Relaxed structures: P4/mmm FePt(101) on Pm-3m NdHg(111)

2 cells of FePt(101) on 1 of NdHg(111), with [11-1] along [10-1]; the film is strained by +1.1% and −1.5% in the plane and +0.2% along its normal. The learned potential PET-MAD placed the film on the substrate, for up to three pairs of terminations. DFT then relaxed up to 6 Å on each side of the interface, with the rest of the substrate held and the rest of the film rigid, and the same atoms of each slab alone.

The interface (12 Fe, 6 Hg, 6 Nd and 12 Pt atoms), relaxed in r2SCAN+rVV10:
36
Lattice="5.3741 0 0 -2.687 4.6541 0 0 0 40.32" pbc="T T F"
Nd 2.679 4.639 7.451
Hg -0.009 3.089 8.322
Nd 2.681 1.544 9.628
Hg 2.685 4.653 10.701
Nd -0.001 3.101 11.965
Hg 2.687 1.551 13.12
Nd 0 0 14.217
Hg 0.011 3.095 15.341
Nd 2.711 1.544 16.296
Hg 2.684 4.638 17.549
Nd 0.005 3.082 18.879
Hg 2.716 1.547 19.286
Fe 4.059 0.75 21.538
Fe 2.693 3.123 21.531
Pt 1.331 0.762 21.558
Pt 0.056 3.127 21.66
Pt 3.858 2.212 23.747
Pt 2.511 4.537 23.726
Fe 1.174 2.181 23.829
Fe -0.201 4.561 23.83
Fe -0.174 1.428 25.949
Pt 2.518 1.434 25.982
Fe -1.52 3.757 25.951
Pt 1.174 3.761 25.965
Pt 1.146 0.636 28.157
Fe 3.833 0.636 28.157
Pt -0.198 2.963 28.157
Fe 2.489 2.963 28.157
Fe 1.075 2.147 30.358
Pt 3.762 2.147 30.358
Fe -0.268 4.474 30.358
Pt 2.419 4.474 30.358
Fe -0.339 1.33 32.56
Pt 2.348 1.33 32.56
Fe -1.683 3.657 32.56
Pt 1.004 3.657 32.56

The strained slab of P4/mmm FePt(101) alone (12 Fe and 12 Pt atoms), relaxed in r2SCAN+rVV10:
24
Lattice="5.3741 0 0 -2.687 4.6541 0 0 0 25.6" pbc="T T F"
Fe 4.041 0.803 7.263
Fe 2.677 3.17 7.262
Pt 1.391 0.855 7.395
Pt 0.015 3.163 7.388
Pt 3.748 2.201 9.452
Pt 2.417 4.535 9.461
Fe 1.057 2.211 9.585
Fe -0.277 4.521 9.585
Fe -0.257 1.431 11.693
Pt 2.442 1.439 11.718
Fe -1.599 3.753 11.693
Pt 1.102 3.768 11.722
Pt 1.084 0.641 13.901
Fe 3.771 0.641 13.901
Pt -0.26 2.968 13.901
Fe 2.427 2.968 13.901
Fe 1.013 2.152 16.103
Pt 3.7 2.152 16.103
Fe -0.331 4.479 16.103
Pt 2.356 4.479 16.103
Fe -0.402 1.335 18.305
Pt 2.286 1.335 18.305
Fe -1.745 3.662 18.305
Pt 0.942 3.662 18.305

The interface (12 Fe, 6 Hg, 6 Nd and 12 Pt atoms), relaxed in r2SCAN+rVV10:
36
Lattice="5.3741 0 0 -2.687 4.6541 0 0 0 38.4" pbc="T T F"
Hg -0.007 3.093 6.772
Nd 2.68 1.542 7.661
Hg 2.68 4.646 8.747
Nd -0.005 3.099 9.994
Hg 2.685 1.552 11.056
Nd 0 0 12.276
Hg 0 3.103 13.373
Nd 2.697 1.545 14.548
Hg 2.685 4.652 15.323
Nd 0.032 3.083 17.053
Hg 2.724 1.529 17.735
Nd -2.588 4.594 18.36
Pt -1.13 2.231 20.111
Pt 0.198 4.525 20.114
Fe 1.546 2.225 20.348
Fe -2.605 4.62 20.838
Fe 0.228 2.974 22.406
Pt 1.605 0.645 22.635
Pt 2.924 2.945 22.628
Fe 4.176 0.694 22.66
Pt 0.169 1.46 24.79
Fe 2.853 1.459 24.843
Fe -1.16 3.77 24.781
Pt 1.506 3.779 24.789
Pt -1.217 2.255 26.992
Fe 1.47 2.255 26.992
Fe -2.561 4.582 26.992
Pt 0.126 4.582 26.992
Pt 1.399 0.745 29.194
Fe 4.086 0.745 29.194
Fe 0.055 3.072 29.194
Pt 2.742 3.072 29.194
Pt -0.016 1.561 31.396
Fe 2.671 1.561 31.396
Fe -1.359 3.888 31.396
Pt 1.328 3.888 31.396
